Relaxed structures from a DFT study of an interstitial O2 molecule in amorphous In-Zn oxide (In:Zn = 5:1)

They can include metastable forms and reference structures, such as a clean host or a free molecule. Learned potentials proposed many of the starting structures, and made any amorphous part.

A periodic cell (In60O104Zn12, net moment 2 μB), relaxed in r2SCAN:
176
Lattice="13.2563 0 0 0 13.2563 0 0 0 13.2563" pbc="T T T"
O 3.216 12.364 0.034
O 2.368 2.016 0.084
In 11.913 6.231 0.144
In 1.581 8.353 0.155
O 9.909 1.388 0.308
O 10.886 3.676 0.552
In 0.886 3.513 0.678
O 10.772 11.928 0.705
O 7.295 7.374 0.887
O 11.401 8.221 0.909
In 11.839 0.628 0.963
In 3.986 5.302 1.014
O 9.815 6.111 1.021
O 3.13 9.71 0.963
In 4.161 1.174 1.138
O 0.27 9.862 1.063
O 7.775 3.669 1.159
Zn 9.327 8.201 1.194
O 0.651 13.06 1.173
O 2.731 7.001 1.265
In 1.776 11.307 1.398
In 6.325 11.156 1.532
O 13.003 2.26 1.897
O 4.793 3.253 1.948
O 2.312 4.301 1.923
O 12.912 5.171 1.939
In 9.229 2.28 2.108
O 5.268 12.91 2.356
Zn 1.38 5.987 2.585
In 3.631 8.501 2.578
O 7.955 11.788 2.647
O 5.685 9.391 2.749
O 10.558 0.681 2.793
O 4.807 6.543 2.756
In 12.333 8.615 2.833
In 10.067 11.751 2.787
O 2.966 1.257 2.872
In 6.744 7.294 2.919
In 6.572 3.731 2.982
O 0.928 7.798 3.033
In 0.884 0.773 3.072
In 9.631 5.828 3.12
O 8.734 7.865 3.082
O 10.655 9.802 3.077
O 10.242 3.804 3.24
O 7.532 1.888 3.27
O 2.532 11.159 3.338
In 12.301 3.692 3.352
In 3.321 3.37 3.538
O 7.593 5.434 3.562
O 12.794 12.398 3.582
In 6.965 13.24 3.775
O 11.208 7.07 4.069
In 3.781 12.799 4.078
O 2.444 5.327 4.308
O 12.908 1.895 4.494
O 5.097 4.158 4.562
O 3.225 8.366 4.627
In 9.7 8.766 4.699
In 0.868 11.249 4.702
In 11.421 0.362 4.772
In 4.157 6.442 4.81
In 6.059 9.729 4.806
Zn 1.33 8.022 4.933
O 13.045 9.375 4.919
O 5.48 11.694 4.892
O 10.182 12.008 4.862
O 1.863 13.153 4.933
O 2.224 2.76 5.258
O 12.666 4.589 5.26
O 5.903 7.717 5.291
O 8.023 9.909 5.27
O 4.776 0.904 5.482
O 7.806 0.056 5.669
O 8.078 3.646 6.043
In 1.435 4.632 6.028
In 11.79 6.462 6.037
In 0.841 1.221 6.157
O 10.553 1.736 6.195
O 9.561 7.023 6.186
In 6.141 4.427 6.306
O 0.945 6.669 6.372
In 8.956 11.435 6.404
Zn 11.675 3.336 6.5
O 10.289 9.67 6.635
O 12.633 12.959 6.624
In 3.627 2.154 6.693
O 1.219 10.719 6.702
In 5.902 12.834 6.743
In 8.496 1.769 6.752
O 4.344 5.92 6.846
In 12.396 9.74 6.933
In 8.98 5.19 7.144
O 11.017 4.898 7.433
O 13.035 2.432 7.519
O 7.055 5.865 7.471
In 5.687 7.451 7.513
O 5.066 3.255 7.635
O 12.123 7.786 7.654
O 7.279 11.573 7.741
O 2.342 0.905 7.777
O 2.294 3.807 7.793
In 9.134 8.245 7.863
In 2.861 10.308 7.859
O 4.468 11.75 7.89
In 11.32 0.728 8.039
O 6.925 1.019 7.999
O 9.984 12.173 8.201
Zn 0.491 12.252 8.169
O 7.127 8.705 8.278
In 0.751 7.104 8.428
O 4.378 8.922 8.4
O 9.495 1.501 8.714
In 3.836 4.908 8.697
O 12.537 10.748 8.77
O 7.691 3.664 9.049
O 1.617 8.884 9.025
In 1.186 2.11 9.087
O 9.243 6.282 9.066
In 6.117 10.404 9.08
In 6.019 2.372 9.327
O 1.944 11.587 9.307
In 8.241 12.96 9.276
O 12.911 0.491 9.395
O 13.116 5.694 9.593
O 5.34 6.186 9.617
O 9.621 9.122 9.634
In 11.11 5.446 9.675
O 2.506 6.33 9.675
In 3.659 12.743 9.666
In 10.704 10.818 9.775
In 7.357 5.6 9.926
O 5.367 0.552 10.156
In 3.391 8.215 10.183
O 10.989 3.439 10.297
O 4.594 3.618 10.28
In 9.043 2.756 10.438
O 7.577 11.268 10.402
In 0.625 10.254 10.491
O 4.539 10.877 10.49
O 2.491 0.944 10.678
O 1.237 3.317 10.719
O 10.4 12.48 11.014
O 8.069 0.979 11.086
Zn 12.23 13.094 11.092
In 1.189 5.449 11.234
O 11.897 9.683 11.244
Zn 12.515 2.952 11.347
In 9.605 8.015 11.339
Zn 4.666 5.755 11.468
O 7.713 7.02 11.514
In 3.277 2.757 11.592
O 7.821 4.137 11.633
O 10.789 6.377 11.572
O 2.232 9.401 11.644
Zn 6.275 0.308 11.836
O 0.298 11.853 11.843
O 4.508 7.759 11.866
Zn 7.664 10.539 12.144
O 12.725 1.291 12.345
O 3.017 4.846 12.303
In 1.487 0.237 12.441
O 0.419 7.023 12.434
In 3.999 10.458 12.426
O 12.98 4.45 12.53
In 9.183 13.009 12.613
O 5.246 1.798 12.715
Zn 6.241 7.961 12.652
O 10.226 3.849 12.808
O 9.208 9.477 12.834
Zn 6.449 3.286 12.942
O 5.702 5.169 13.058
O 5.988 9.963 13.082
O 7.243 12.368 13.094
In 8.015 5.562 13.249
In 11.681 10.152 13.224

A periodic cell (In60O104Zn12, net moment 2 μB), relaxed in HSE06:
176
Lattice="13.2563 0 0 0 13.2563 0 0 0 13.2563" pbc="T T T"
O 3.192 12.322 0.017
O 2.376 2.024 0.077
In 11.919 6.25 0.131
In 1.588 8.35 0.172
O 9.919 1.367 0.341
O 10.887 3.666 0.554
In 0.88 3.518 0.695
O 10.794 11.906 0.726
O 7.293 7.35 0.868
O 11.404 8.24 0.919
In 11.853 0.616 0.981
In 3.975 5.298 1.005
O 9.823 6.108 1
O 3.136 9.696 0.976
O 0.294 9.865 1.047
In 4.18 1.231 1.161
O 7.784 3.678 1.17
Zn 9.326 8.197 1.168
O 0.659 13.057 1.188
O 2.746 7.002 1.278
In 1.788 11.305 1.396
In 6.338 11.177 1.524
O 13.016 2.253 1.904
O 2.325 4.296 1.918
O 12.916 5.143 1.937
O 4.804 3.273 1.968
In 9.234 2.267 2.122
O 5.281 12.924 2.353
Zn 1.38 5.981 2.584
In 3.689 8.483 2.554
O 7.955 11.797 2.649
O 5.718 9.391 2.745
O 10.566 0.671 2.797
O 4.832 6.549 2.768
In 10.064 11.748 2.797
O 2.978 1.276 2.873
In 6.763 7.287 2.887
In 12.303 8.612 2.854
In 6.588 3.737 2.991
O 0.861 7.765 3.032
In 0.895 0.775 3.077
In 9.637 5.824 3.089
O 8.738 7.868 3.063
O 10.66 9.812 3.127
O 10.249 3.806 3.221
O 7.531 1.887 3.255
O 2.522 11.218 3.335
In 12.299 3.686 3.354
In 3.337 3.396 3.549
O 7.612 5.443 3.538
O 12.808 12.418 3.608
In 6.972 13.243 3.774
O 11.175 7.058 4.085
In 3.784 12.819 4.077
O 2.476 5.332 4.308
O 12.9 1.903 4.487
O 5.129 4.149 4.567
O 3.212 8.358 4.567
In 9.679 8.754 4.704
In 0.885 11.278 4.714
In 11.423 0.366 4.771
In 4.164 6.471 4.82
In 6.076 9.744 4.791
Zn 1.324 8.025 4.912
O 13.068 9.409 4.923
O 5.475 11.696 4.887
O 10.152 12.046 4.861
O 1.865 13.188 4.931
O 2.225 2.779 5.246
O 12.672 4.596 5.256
O 5.864 7.767 5.337
O 8.028 9.91 5.27
O 4.75 0.884 5.512
O 7.782 0.073 5.668
In 1.444 4.647 6.01
In 11.781 6.453 6.033
In 0.819 1.239 6.146
O 8.067 3.645 6.09
O 10.543 1.729 6.195
O 9.545 7.049 6.209
In 6.128 4.415 6.33
O 0.979 6.669 6.375
In 8.958 11.435 6.402
Zn 11.668 3.34 6.504
O 10.286 9.674 6.632
O 12.629 12.97 6.619
In 3.597 2.149 6.686
O 1.248 10.734 6.702
In 5.898 12.828 6.743
In 8.489 1.762 6.759
O 4.356 5.919 6.844
In 12.393 9.746 6.918
In 8.969 5.218 7.134
O 10.997 4.912 7.414
O 13.02 2.429 7.518
O 7.046 5.861 7.469
In 5.686 7.451 7.525
O 5.041 3.232 7.622
O 12.154 7.791 7.601
O 7.277 11.564 7.719
O 2.3 0.925 7.756
O 2.284 3.824 7.769
In 9.114 8.267 7.867
In 2.866 10.317 7.877
O 4.479 11.749 7.921
In 11.308 0.713 8.025
O 6.922 1.001 8.008
O 9.974 12.163 8.214
Zn 0.497 12.25 8.164
O 7.118 8.704 8.299
In 0.754 7.112 8.414
O 4.369 8.918 8.413
O 9.491 1.491 8.701
In 3.818 4.903 8.687
O 12.544 10.738 8.754
O 1.619 8.883 9.031
In 1.161 2.096 9.074
O 7.637 3.636 9.081
O 9.23 6.257 9.071
In 6.107 10.413 9.069
In 5.977 2.351 9.313
O 1.958 11.588 9.311
In 8.234 12.949 9.267
O 12.89 0.491 9.38
O 13.093 5.75 9.607
O 5.339 6.14 9.615
O 9.675 9.098 9.627
In 11.099 5.444 9.685
O 2.498 6.327 9.674
In 3.674 12.72 9.718
In 10.728 10.808 9.776
In 7.348 5.574 9.93
O 5.366 0.551 10.177
In 3.375 8.207 10.181
O 10.961 3.45 10.307
O 4.54 3.582 10.253
In 9.026 2.749 10.413
O 7.566 11.262 10.376
In 0.646 10.265 10.494
O 4.546 10.872 10.51
O 2.485 0.935 10.682
O 1.209 3.315 10.686
O 10.426 12.442 11.035
O 8.107 0.962 11.081
Zn 12.25 13.09 11.094
In 1.169 5.449 11.226
In 9.57 7.994 11.322
O 11.94 9.719 11.25
Zn 12.501 2.947 11.355
Zn 4.644 5.752 11.462
O 7.701 6.999 11.502
In 3.223 2.766 11.568
O 7.833 4.137 11.642
O 10.799 6.404 11.567
O 2.232 9.381 11.651
Zn 6.308 0.324 11.848
O 4.512 7.757 11.841
O 0.334 11.868 11.83
Zn 7.653 10.547 12.127
O 2.993 4.844 12.29
O 12.721 1.283 12.358
In 3.988 10.443 12.432
In 1.498 0.236 12.459
O 12.989 4.444 12.534
O 0.439 7.003 12.473
Zn 6.24 7.963 12.638
In 9.216 13.014 12.606
O 5.28 1.782 12.753
O 10.241 3.832 12.826
O 9.181 9.445 12.801
Zn 6.454 3.294 12.954
O 5.678 5.163 13.056
O 5.977 9.979 13.094
O 7.294 12.354 13.087
In 8.013 5.553 13.243
In 11.717 10.155 13.224

A periodic cell (In60O104Zn12, charge -1, net moment 1 μB), relaxed in r2SCAN:
176
Lattice="13.2563 0 0 0 13.2563 0 0 0 13.2563" pbc="T T T"
O 10.079 1.617 0.139
O 2.328 2.045 0.062
In 11.873 6.182 0.124
In 1.567 8.305 0.139
O 10.886 11.991 0.628
In 0.92 3.603 0.654
In 11.911 0.713 0.91
O 7.189 1.303 0.853
O 7.361 7.354 0.893
O 11.394 8.222 0.904
In 4.032 5.302 1.035
O 9.896 6.011 0.998
O 3.133 9.622 1.01
O 0.277 9.834 1.034
In 4.157 1.541 1.11
Zn 9.349 8.214 1.141
O 7.768 3.805 1.205
O 0.704 13.054 1.164
O 2.722 6.953 1.268
In 1.804 11.269 1.333
O 6.241 0.832 1.665
In 6.526 10.974 1.709
O 13.091 2.289 1.858
O 12.986 5.187 1.924
In 9.28 2.386 1.958
O 4.877 3.403 2.011
O 2.371 4.251 1.953
O 8.25 11.867 2.427
Zn 1.43 5.975 2.619
In 3.62 8.419 2.607
O 10.591 0.77 2.673
In 10.342 11.781 2.736
O 4.84 6.5 2.766
In 12.348 8.565 2.826
O 5.714 9.25 2.843
O 3.133 1.2 2.875
In 0.95 0.78 3.018
In 6.78 7.306 2.952
O 8.793 7.893 3.019
In 6.689 3.761 3.104
O 10.328 3.854 3.108
In 9.685 5.852 3.103
O 0.961 7.795 3.063
O 10.751 9.822 3.16
In 12.358 3.713 3.318
O 2.419 11.128 3.313
O 5.598 12.118 3.255
O 7.853 2.064 3.505
O 12.662 12.406 3.51
In 7.346 0.062 3.633
In 3.373 3.374 3.605
O 7.673 5.498 3.65
O 11.238 7.053 4.053
In 3.764 12.58 4.227
O 2.477 5.312 4.34
O 12.907 1.913 4.421
O 5.152 4.137 4.622
In 11.357 0.468 4.713
O 3.256 8.3 4.651
In 9.612 8.834 4.668
In 0.758 11.288 4.661
In 4.22 6.396 4.837
O 10.008 12.197 4.777
O 1.78 13.193 4.831
In 5.831 9.739 4.913
Zn 1.359 8.042 4.967
O 13.068 9.367 4.961
O 7.875 10.019 5.126
O 2.226 2.75 5.268
O 12.676 4.585 5.25
O 5.922 7.669 5.341
O 4.68 0.738 5.569
O 7.66 0.042 5.678
O 4.508 11.086 5.732
In 1.431 4.63 6.047
In 11.819 6.494 6.013
In 0.751 1.244 6.107
O 8.037 3.643 6.11
O 9.528 7.081 6.135
O 10.491 1.78 6.168
In 6.093 4.357 6.441
O 0.917 6.667 6.38
In 8.907 11.457 6.352
Zn 11.62 3.37 6.487
O 12.56 12.966 6.534
O 10.242 9.722 6.556
In 3.554 2.04 6.733
O 1.255 10.86 6.664
In 8.443 1.746 6.773
In 5.856 12.77 6.803
O 4.337 5.862 6.883
In 12.381 9.793 6.928
In 8.959 5.253 7.071
O 10.992 4.954 7.386
O 12.945 2.433 7.511
O 7.032 5.83 7.539
In 5.679 7.438 7.534
O 12.089 7.836 7.626
In 3.1 10.535 7.554
O 2.146 0.857 7.709
O 4.999 3.122 7.66
O 7.29 11.513 7.704
O 2.242 3.783 7.816
In 9.148 8.262 7.842
In 11.299 0.707 7.997
O 6.914 0.963 8.066
Zn 0.604 12.286 8.12
O 4.609 11.893 8.232
O 9.959 12.181 8.172
O 7.151 8.658 8.306
O 4.398 8.987 8.292
In 0.732 7.171 8.431
O 9.492 1.511 8.71
In 3.77 4.919 8.723
O 12.545 10.821 8.724
O 1.628 8.934 8.937
O 9.224 6.275 9.035
In 1.11 2.101 9.082
O 7.58 3.618 9.132
In 6.156 10.375 9.092
O 12.901 0.46 9.346
O 2.049 11.549 9.26
In 8.247 12.948 9.316
In 5.95 2.296 9.394
O 13.088 5.728 9.555
O 5.306 6.223 9.63
O 9.71 9.118 9.58
In 11.082 5.454 9.657
O 2.498 6.385 9.706
In 10.718 10.856 9.76
In 7.326 5.596 9.913
In 3.712 12.598 9.99
In 3.388 8.361 10.097
O 4.539 3.641 10.231
O 5.402 0.503 10.333
O 10.946 3.479 10.336
In 0.679 10.273 10.409
O 7.66 11.188 10.356
In 9.029 2.757 10.456
O 4.584 10.658 10.575
O 2.484 0.948 10.656
O 1.184 3.329 10.709
O 10.39 12.512 11.001
O 8.092 0.992 11.118
Zn 12.243 13.068 11.056
In 1.134 5.449 11.202
O 11.929 9.692 11.185
In 9.614 8.038 11.29
Zn 12.41 2.924 11.406
In 3.226 2.795 11.545
Zn 4.567 5.866 11.463
O 7.725 7.037 11.485
O 10.753 6.378 11.551
O 2.191 9.361 11.649
O 7.896 4.158 11.677
O 4.518 7.894 11.847
O 0.315 11.841 11.798
Zn 6.331 0.42 12.002
Zn 7.692 10.561 12.145
O 12.791 1.259 12.287
O 2.954 4.867 12.317
In 1.52 0.209 12.428
O 0.383 6.97 12.454
In 4.082 10.252 12.509
O 5.109 2.037 12.584
O 12.872 4.414 12.55
Zn 6.281 7.919 12.645
In 9.242 13.109 12.666
O 9.264 9.482 12.802
Zn 6.457 3.388 12.93
O 5.68 5.267 12.991
O 7.338 12.304 13.032
In 8.102 5.589 13.217
O 6.097 9.913 13.207
In 11.722 10.151 13.162
O 3.195 12.207 13.159

A periodic cell (In60O104Zn12, charge -1, net moment 1 μB), relaxed in HSE06:
176
Lattice="13.2563 0 0 0 13.2563 0 0 0 13.2563" pbc="T T T"
O 2.317 2.057 0.051
In 11.886 6.196 0.113
In 1.576 8.313 0.147
O 10.081 1.585 0.177
In 0.905 3.593 0.678
O 10.895 11.965 0.654
In 11.917 0.689 0.933
O 7.158 1.312 0.868
O 7.372 7.333 0.868
O 11.409 8.243 0.912
In 4.015 5.313 1.025
O 9.916 6.022 0.986
O 3.153 9.616 1.02
O 0.308 9.842 1.01
In 4.142 1.61 1.112
Zn 9.36 8.219 1.126
O 7.78 3.819 1.198
O 0.713 13.051 1.174
O 2.723 6.964 1.285
In 1.82 11.269 1.337
O 6.22 0.846 1.643
In 6.517 10.97 1.726
O 13.09 2.272 1.871
O 2.378 4.254 1.94
O 12.984 5.154 1.934
In 9.281 2.379 1.965
O 4.881 3.44 2.015
O 8.22 11.869 2.458
Zn 1.42 5.975 2.618
In 3.666 8.411 2.592
O 10.59 0.749 2.686
In 10.304 11.774 2.748
O 4.857 6.513 2.772
O 3.132 1.243 2.865
In 6.796 7.296 2.899
In 12.309 8.56 2.851
O 5.745 9.242 2.867
In 0.966 0.776 3.025
O 8.794 7.894 3.007
In 6.696 3.78 3.087
O 10.33 3.855 3.087
In 9.687 5.848 3.08
O 0.886 7.768 3.075
O 10.739 9.825 3.194
O 5.582 12.138 3.232
In 12.349 3.696 3.324
O 2.413 11.169 3.315
O 7.829 2.067 3.474
O 12.696 12.422 3.531
In 7.31 0.077 3.632
In 3.382 3.404 3.605
O 7.683 5.508 3.625
O 11.202 7.042 4.077
In 3.773 12.572 4.236
O 2.497 5.318 4.338
O 12.911 1.913 4.424
O 5.174 4.146 4.616
O 3.239 8.287 4.604
In 11.375 0.453 4.71
In 9.591 8.814 4.678
In 0.777 11.309 4.682
In 4.223 6.415 4.848
O 10.036 12.182 4.793
O 1.804 13.218 4.836
In 5.853 9.717 4.937
Zn 1.345 8.041 4.957
O 13.077 9.401 4.981
O 7.882 10.007 5.138
O 12.681 4.582 5.247
O 2.239 2.764 5.258
O 5.879 7.685 5.413
O 4.683 0.711 5.581
O 7.668 0.052 5.663
O 4.541 11.076 5.729
In 1.438 4.637 6.031
In 11.808 6.472 6.015
In 0.751 1.253 6.103
O 8.037 3.64 6.148
O 10.497 1.761 6.161
O 9.498 7.094 6.161
In 8.915 11.454 6.346
In 6.09 4.358 6.442
O 0.927 6.657 6.387
Zn 11.62 3.363 6.492
O 12.579 12.972 6.529
O 10.225 9.712 6.563
In 3.551 2.03 6.705
O 1.308 10.868 6.661
In 8.458 1.741 6.773
In 5.88 12.771 6.804
O 4.337 5.852 6.888
In 12.355 9.777 6.921
In 8.948 5.267 7.078
O 10.974 4.953 7.373
O 12.944 2.424 7.508
O 7.022 5.826 7.541
In 3.138 10.561 7.548
O 5.001 3.094 7.62
In 5.658 7.426 7.579
O 12.098 7.821 7.59
O 2.147 0.883 7.7
O 7.298 11.503 7.687
O 2.229 3.796 7.793
In 9.108 8.275 7.848
In 11.306 0.691 7.982
O 6.938 0.949 8.066
Zn 0.616 12.265 8.112
O 4.631 11.904 8.235
O 9.965 12.175 8.177
O 7.125 8.661 8.335
O 4.372 8.989 8.324
In 0.712 7.157 8.426
O 9.511 1.511 8.696
In 3.748 4.909 8.71
O 12.544 10.805 8.701
O 9.215 6.253 9.044
O 1.581 8.902 8.984
In 1.103 2.097 9.069
In 6.156 10.396 9.1
O 7.55 3.601 9.152
O 12.9 0.457 9.329
O 2.075 11.533 9.252
In 8.265 12.945 9.307
In 5.927 2.285 9.36
O 13.064 5.752 9.581
O 5.305 6.184 9.624
O 9.751 9.096 9.569
In 11.068 5.455 9.677
O 2.491 6.368 9.705
In 10.735 10.845 9.759
In 7.318 5.577 9.916
In 3.72 12.602 9.995
In 3.344 8.346 10.098
O 4.489 3.599 10.181
O 5.393 0.529 10.333
O 7.67 11.195 10.341
In 9.014 2.757 10.433
O 10.917 3.497 10.372
In 0.691 10.282 10.411
O 4.623 10.718 10.605
O 2.484 0.933 10.67
O 1.165 3.319 10.688
O 10.412 12.485 11.008
Zn 12.26 13.074 11.049
O 8.125 0.987 11.102
In 1.127 5.438 11.202
O 11.955 9.728 11.193
In 9.584 8.032 11.277
Zn 12.402 2.925 11.426
In 3.208 2.79 11.531
Zn 4.542 5.877 11.452
O 7.723 7.019 11.471
O 10.759 6.408 11.553
O 7.898 4.168 11.673
O 2.201 9.36 11.657
O 4.524 7.909 11.812
O 0.341 11.855 11.775
Zn 6.352 0.434 11.985
Zn 7.681 10.578 12.144
O 12.775 1.25 12.307
O 2.946 4.864 12.296
In 1.522 0.206 12.44
O 0.41 6.954 12.483
In 4.077 10.252 12.504
O 5.097 2.059 12.59
O 12.887 4.416 12.561
Zn 6.284 7.913 12.627
In 9.265 13.109 12.647
O 9.241 9.457 12.78
Zn 6.441 3.425 12.926
O 5.65 5.29 12.989
O 7.375 12.32 13.024
In 8.132 5.581 13.207
O 6.087 9.927 13.229
In 11.757 10.157 13.165
O 3.169 12.178 13.152

A periodic cell (In60O104Zn12, charge -2), relaxed in r2SCAN:
176
Lattice="13.2563 0 0 0 13.2563 0 0 0 13.2563" pbc="T T T"
O 10.347 1.808 0.075
O 2.395 1.98 0.12
In 11.883 6.131 0.169
In 1.552 8.268 0.164
O 6.839 1.334 0.632
In 0.954 3.476 0.619
O 10.792 11.978 0.712
O 7.381 7.363 0.86
O 11.398 8.2 0.914
In 11.969 0.592 1.019
In 4.021 5.271 1.026
O 9.893 5.996 1.008
O 3.115 9.607 0.985
O 0.257 9.825 1.043
Zn 9.358 8.184 1.122
In 4.393 1.319 1.197
O 0.748 13.04 1.218
O 8.054 0.82 1.291
O 7.835 3.879 1.262
O 2.742 6.951 1.29
In 1.808 11.249 1.344
In 6.431 11.139 1.488
O 13.091 2.265 1.914
O 2.353 4.245 1.936
O 12.967 5.177 1.93
In 9.303 2.454 1.986
O 4.902 3.319 2.033
O 5.376 12.88 2.447
Zn 1.424 5.966 2.582
In 3.667 8.441 2.587
O 10.524 0.72 2.684
O 4.878 6.529 2.743
In 12.366 8.616 2.812
O 5.721 9.364 2.763
O 7.986 11.623 2.757
In 10.1 11.754 2.762
O 3.091 1.262 2.866
In 6.801 7.35 2.894
O 0.942 7.783 3.042
O 8.807 7.925 3.012
In 0.977 0.804 3.082
In 6.67 3.856 3.1
In 9.68 5.867 3.113
O 10.751 9.85 3.129
O 10.344 3.873 3.176
In 12.38 3.719 3.336
O 2.482 11.202 3.312
In 7.27 0.225 3.439
O 7.785 2.193 3.614
In 3.37 3.368 3.579
O 12.755 12.465 3.552
O 7.671 5.567 3.682
O 11.23 7.1 4.086
In 3.809 12.767 4.081
O 2.476 5.34 4.298
O 12.878 1.929 4.484
O 5.122 4.229 4.621
O 3.255 8.318 4.624
In 11.378 0.424 4.71
In 9.716 8.798 4.677
In 0.84 11.313 4.688
In 4.222 6.405 4.817
In 6.015 9.714 4.838
O 10.107 12.098 4.826
Zn 1.356 8.045 4.935
O 13.097 9.414 4.939
O 1.832 13.219 4.912
O 2.172 2.772 5.228
O 5.039 11.435 5.196
O 12.66 4.604 5.272
O 5.91 7.688 5.328
O 7.995 9.844 5.314
O 7.666 0.02 5.522
O 4.669 0.896 5.518
In 1.44 4.671 6.002
O 10.476 1.754 6.133
O 8.024 3.675 6.128
In 11.804 6.483 6.052
In 0.729 1.25 6.167
O 9.559 7.055 6.182
In 6.078 4.374 6.447
O 0.928 6.695 6.371
In 8.909 11.454 6.36
Zn 11.609 3.347 6.47
In 8.404 1.722 6.621
O 10.3 9.722 6.591
O 12.551 12.964 6.599
In 3.485 2.091 6.732
O 1.219 10.841 6.716
In 5.832 12.801 6.671
O 4.317 5.884 6.884
In 12.404 9.805 6.944
In 8.955 5.242 7.131
O 10.988 4.909 7.429
In 5.655 7.442 7.518
O 12.873 2.406 7.58
O 7.021 5.857 7.55
O 12.123 7.84 7.634
O 4.945 3.167 7.663
O 2.215 3.814 7.749
O 7.24 11.568 7.667
O 2.118 0.912 7.782
In 9.122 8.297 7.824
In 2.875 10.387 7.847
In 11.25 0.734 8.025
O 6.858 0.999 7.953
O 4.473 11.817 8.033
O 9.921 12.187 8.213
Zn 0.514 12.304 8.19
O 7.121 8.676 8.29
O 4.357 8.936 8.332
In 0.721 7.127 8.44
O 9.405 1.523 8.64
In 3.731 4.885 8.733
O 12.518 10.798 8.785
O 1.617 8.914 8.978
In 6.108 10.392 9.036
O 7.512 3.646 9.092
O 9.224 6.252 9.083
In 1.015 2.091 9.19
In 5.909 2.29 9.35
In 8.148 12.963 9.271
O 12.837 0.45 9.41
O 1.956 11.588 9.362
O 13.052 5.709 9.584
O 5.253 6.241 9.637
O 9.719 9.105 9.578
In 11.066 5.353 9.711
O 2.436 6.346 9.682
In 10.672 10.88 9.81
In 7.284 5.601 9.912
In 3.721 12.642 9.88
In 3.395 8.208 10.137
O 5.488 0.44 10.272
O 4.589 3.664 10.264
O 7.654 11.155 10.28
In 8.925 2.752 10.379
O 10.857 3.405 10.444
In 0.629 10.258 10.493
O 4.54 10.707 10.503
O 1.487 3.407 10.627
O 2.51 0.914 10.679
O 8.106 0.962 11.115
O 10.404 12.491 11.131
Zn 12.246 13.076 11.149
In 1.095 5.362 11.222
O 11.901 9.674 11.228
In 9.64 7.978 11.258
Zn 4.617 5.753 11.488
O 7.717 7.023 11.472
In 3.28 2.773 11.601
O 10.754 6.316 11.59
O 2.176 9.292 11.644
O 7.863 4.122 11.676
O 4.502 7.823 11.876
O 0.312 11.822 11.888
Zn 6.345 0.407 12.038
Zn 11.671 2.786 12.067
Zn 7.743 10.497 12.057
O 12.835 1.234 12.385
O 2.977 4.877 12.358
In 4.039 10.244 12.443
In 1.566 0.2 12.464
O 0.395 6.884 12.497
O 5.033 1.993 12.576
O 12.82 4.289 12.57
Zn 6.278 7.92 12.624
O 9.289 9.433 12.767
In 9.219 13.246 12.752
Zn 6.519 3.265 13.03
O 5.712 5.192 13.038
O 7.376 12.16 12.984
O 6.047 9.883 13.098
In 8.087 5.568 13.203
In 11.654 10.147 13.199
O 3.219 12.169 13.171
